Relaxed crystal structures

Ti3Re2Ga (P4/mmm), relaxed in r2SCAN:
{"group": "P4/mmm", "cell": {"a": 3.17, "c": 9.082}, "sites": [["Ti", "1a", 0, 0, 0], ["Ti", "2g", 0, 0, 0.3261], ["Re", "2h", 0.5, 0.5, 0.1724], ["Ga", "1d", 0.5, 0.5, 0.5]]}

Ti3Zn2Ga (P4/mmm), relaxed in r2SCAN:
{"group": "P4/mmm", "cell": {"a": 2.8, "c": 11.8}, "sites": [["Ti", "1a", 0, 0, 0], ["Ti", "2g", 0, 0, 0.3305], ["Zn", "2h", 0.5, 0.5, 0.1655], ["Ga", "1d", 0.5, 0.5, 0.5]]}

Ti3GaAl2 (P4/mmm), relaxed in r2SCAN:
{"group": "P4/mmm", "cell": {"a": 2.806, "c": 12.084}, "sites": [["Ti", "1a", 0, 0, 0], ["Ti", "2g", 0, 0, 0.3372], ["Al", "2h", 0.5, 0.5, 0.1688], ["Ga", "1d", 0.5, 0.5, 0.5]]}
